Relaxed point defects in Ti7N8 (R3m)

Each is one defect in a periodic cell, named by the atoms that it adds and removes. Nearby atoms may have rearranged, and its site needn't be the most stable one. Unless it was free, the lattice is the bulk crystal's, which may come from another functional.

One interstitial H atom (HN32Ti28), relaxed in r2SCAN with the lattice free:
61
Lattice="-5.9525 -3.4367 -4.8563 -5.9525 3.4367 4.8563 -11.905 6.8733 -4.8562" pbc="T T T"
N -13.406 2.581 -7.291
N -17.861 5.213 -7.2
Ti -14.9 3.485 -6.135
Ti -10.444 0.846 -6.007
Ti -11.908 3.512 -6.003
N -11.908 1.76 -4.892
N -16.374 4.295 -4.871
N -13.428 4.273 -4.878
N -8.939 1.714 -4.846
H -11.908 6.873 -3.932
Ti -5.956 -0.146 -3.654
Ti -14.758 5.228 -3.654
Ti -9.059 5.228 -3.654
Ti -8.975 -0.048 -3.624
Ti -13.334 2.564 -3.624
Ti -10.483 2.564 -3.624
Ti -7.464 2.566 -3.649
Ti -17.861 5.178 -3.649
N -7.442 0.849 -2.435
N -4.47 0.849 -2.435
N -10.386 0.879 -2.393
N -14.877 3.443 -2.435
N -11.908 3.374 -2.391
N -8.94 3.443 -2.435
N -16.363 6.017 -2.435
N -17.861 8.552 -2.393
N -13.447 5.985 -2.344
N -10.37 5.985 -2.344
Ti -11.908 6.873 -1.397
Ti -7.479 -0.897 -1.279
Ti -4.433 -0.897 -1.279
Ti -13.347 4.284 -1.279
Ti -10.47 4.284 -1.279
Ti -14.87 6.922 -1.279
Ti -1.443 -0.831 -1.173
Ti -11.908 1.662 -1.173
Ti -5.956 1.745 -1.151
Ti -7.421 4.282 -1.151
Ti -8.998 1.68 -1.146
Ti -2.914 1.68 -1.146
N -8.897 -0.016 -0.022
N -5.956 0.008 0.01
N -3.015 -0.016 -0.022
N -13.4 2.616 -0.022
N -10.417 2.616 -0.022
N -7.48 2.556 -0.035
N -4.432 2.556 -0.035
N -11.908 5.157 -0.015
N -8.925 5.151 0.01
N -16.341 7.71 -0.022
N -13.395 7.731 -0.015
Ti -7.464 0.92 1.232
Ti -4.448 0.92 1.232
Ti -8.89 3.389 1.232
Ti -10.4 6.002 1.208
N -11.908 6.873 2.424
N -8.878 1.75 2.465
N -3.034 1.75 2.465
N -7.478 4.315 2.463
Ti -4.517 2.606 3.683
N -5.956 3.436 4.761
